Relaxed structures: Sr2FeGa3

In Sr2FeGa3, one Fe atom in 6 was replaced by Al, Mn or Ni. All runs used one cell of 36 atoms, in which the atoms and the lattice relaxed.

Sr2FeGa3 (P63/mmc), spin-polarized, not the ground state, relaxed in PBEsol:
{"group": "P6_3/mmc", "cell": {"a": 5.873, "c": 8.465}, "sites": [["Fe", "2a", 0, 0, 0], ["Ga", "6h", 0.15, 0.3, 0.25], ["Sr", "4f", "1/3", "2/3", 0.551]]}

Sr2FeGa3 (P63/mmc), spin-polarized, not the ground state, relaxed in r2SCAN (doubtful):
{"group": "P6_3/mmc", "cell": {"a": 6.076, "c": 8.486}, "sites": [["Fe", "2a", 0, 0, 0], ["Ga", "6h", 0.1476, 0.2952, 0.25], ["Sr", "4f", "1/3", "2/3", 0.5492]]}

Al substituting for Fe in Sr2FeGa3 (P63/mmc), 1 in 6, spin-polarized, not the ground state, relaxed in PBEsol:
{"group": "R-3", "cell": {"a": 10.185, "c": 25.534}, "sites": [["Al", "3a", 0, 0, 0], ["Fe", "3b", 0, 0, 0.5], ["Fe", "6c", 0, 0, 0.1669], ["Fe", "6c", 0, 0, 0.3331], ["Ga", "18f", 0.001, 0.1508, 0.2498], ["Ga", "18f", 0.0011, 0.1554, 0.9121], ["Ga", "18f", 0.0018, 0.851, 0.4166], ["Sr", "18f", 0.0002, 0.334, 0.0167], ["Sr", "18f", 0.0008, 0.6642, 0.1847]]}

Al substituting for Fe in Sr2FeGa3 (P63/mmc), 1 in 6, spin-polarized, not the ground state, relaxed in r2SCAN (doubtful):
{"group": "R-3", "cell": {"a": 10.529, "c": 25.534}, "sites": [["Al", "3a", 0, 0, 0], ["Fe", "3b", 0, 0, 0.5], ["Fe", "6c", 0, 0, 0.1673], ["Fe", "6c", 0, 0, 0.3332], ["Ga", "18f", 0.0005, 0.1507, 0.9133], ["Ga", "18f", 0.0016, 0.1487, 0.2497], ["Ga", "18f", 0.0021, 0.8535, 0.4166], ["Sr", "18f", 0.0002, 0.6644, 0.184], ["Sr", "18f", 0.0004, 0.332, 0.0159]]}

Mn substituting for Fe in Sr2FeGa3 (P63/mmc), 1 in 6, spin-polarized, not the ground state, relaxed in PBEsol:
{"group": "R-3", "cell": {"a": 10.181, "c": 25.476}, "sites": [["Fe", "3b", 0, 0, 0.5], ["Fe", "6c", 0, 0, 0.1663], ["Fe", "6c", 0, 0, 0.3335], ["Ga", "18f", 0.0001, 0.1524, 0.9153], ["Ga", "18f", 0.0002, 0.1501, 0.5832], ["Ga", "18f", 0.0002, 0.8502, 0.75], ["Mn", "3a", 0, 0, 0], ["Sr", "18f", 0.0001, 0.666, 0.9831], ["Sr", "18f", 0.0001, 0.3348, 0.8158]]}

Mn substituting for Fe in Sr2FeGa3 (P63/mmc), 1 in 6, spin-polarized, not the ground state, relaxed in r2SCAN (doubtful):
{"group": "R-3", "cell": {"a": 10.517, "c": 25.575}, "sites": [["Fe", "3b", 0, 0, 0.5], ["Fe", "6c", 0, 0, 0.1667], ["Fe", "6c", 0, 0, 0.3335], ["Ga", "18f", 0, 0.1478, 0.4168], ["Ga", "18f", 0.0001, 0.8509, 0.9151], ["Ga", "18f", 0.0003, 0.1476, 0.7501], ["Mn", "3a", 0, 0, 0], ["Sr", "18f", 0.0001, 0.6673, 0.0161], ["Sr", "18f", 0.0004, 0.6657, 0.8163]]}

Ni substituting for Fe in Sr2FeGa3 (P63/mmc), 1 in 6, spin-polarized, not the ground state, relaxed in PBEsol:
{"group": "R-3", "cell": {"a": 10.146, "c": 25.385}, "sites": [["Fe", "3b", 0, 0, 0.5], ["Fe", "6c", 0, 0, 0.1659], ["Fe", "6c", 0, 0, 0.3331], ["Ga", "18f", 0.0001, 0.8504, 0.0838], ["Ga", "18f", 0.0004, 0.8498, 0.4164], ["Ga", "18f", 0.0004, 0.1507, 0.2501], ["Ni", "3a", 0, 0, 0], ["Sr", "18f", 0, 0.3319, 0.0171], ["Sr", "18f", 0.0002, 0.6658, 0.8503]]}

Ni substituting for Fe in Sr2FeGa3 (P63/mmc), 1 in 6, spin-polarized, not the ground state, relaxed in r2SCAN (doubtful):
{"group": "R-3", "cell": {"a": 10.468, "c": 25.441}, "sites": [["Fe", "3b", 0, 0, 0.5], ["Fe", "6c", 0, 0, 0.1662], ["Fe", "6c", 0, 0, 0.3332], ["Ga", "18f", 0.0002, 0.1458, 0.9172], ["Ga", "18f", 0.0005, 0.1487, 0.5836], ["Ga", "18f", 0.0008, 0.852, 0.7501], ["Ni", "3a", 0, 0, 0], ["Sr", "18f", 0.0004, 0.3305, 0.0166], ["Sr", "18f", 0.0009, 0.6691, 0.1828]]}
